Relaxed point defects in LuAlTe3 (Pnma)

Each is one defect in a periodic cell, named by the atoms that it adds and removes. Nearby atoms may have rearranged, and its site needn't be the most stable one. Unless it was free, the lattice is the bulk crystal's, which may come from another functional.

One Te vacancy (Al12Lu12Te35), relaxed in HSE06+D3(BJ):
59
Lattice="11.2399 0 0 0 12.451 0 0 0 13.6962" pbc="T T T"
Te 10.229 3.097 1.259
Te 10.195 7.263 1.293
Te 10.229 11.429 1.259
Lu 1.16 1.038 1.543
Te 3.213 3.136 1.599
Te 3.19 7.263 1.618
Te 3.213 11.39 1.599
Lu 1.112 5.189 1.656
Lu 1.112 9.337 1.656
Te 6.529 1.038 2.101
Te 6.526 5.185 2.142
Te 6.526 9.341 2.142
Al 8.071 3.11 2.674
Al 8.057 7.263 2.728
Al 8.071 11.416 2.674
Al 2.432 3.109 4.068
Al 2.415 7.263 4.09
Al 2.432 11.417 4.068
Te 0.889 1.038 4.563
Te 0.89 5.182 4.646
Te 0.89 9.344 4.646
Lu 6.711 1.038 5.082
Lu 6.685 5.164 5.136
Lu 6.685 9.362 5.136
Te 8.787 3.111 5.164
Te 8.748 7.263 5.227
Te 8.787 11.415 5.164
Te 4.564 7.263 5.511
Te 4.531 3.066 5.575
Te 4.531 11.46 5.575
Te 6.652 1.038 8.101
Te 6.616 5.161 8.167
Te 6.616 9.366 8.167
Te 2.427 5.124 8.488
Lu 4.48 7.263 8.519
Te 2.427 9.403 8.488
Lu 4.531 3.071 8.605
Lu 4.531 11.455 8.605
Te 10.338 3.085 8.932
Te 10.338 11.441 8.932
Te 10.331 7.263 8.968
Al 8.793 1.038 9.544
Al 8.817 5.173 9.53
Al 8.817 9.353 9.53
Al 3.231 1.038 10.536
Al 3.216 5.171 10.973
Al 3.216 9.356 10.973
Te 4.721 3.114 11.547
Te 4.737 7.263 11.499
Te 4.721 11.412 11.547
Lu 10.195 3.085 11.943
Lu 10.195 11.441 11.943
Te 8.082 1.038 12.026
Te 8.088 5.149 12.01
Lu 10.115 7.263 11.965
Te 8.088 9.378 12.01
Te 1.149 1.038 12.185
Te 1.039 5.212 12.351
Te 1.039 9.314 12.351
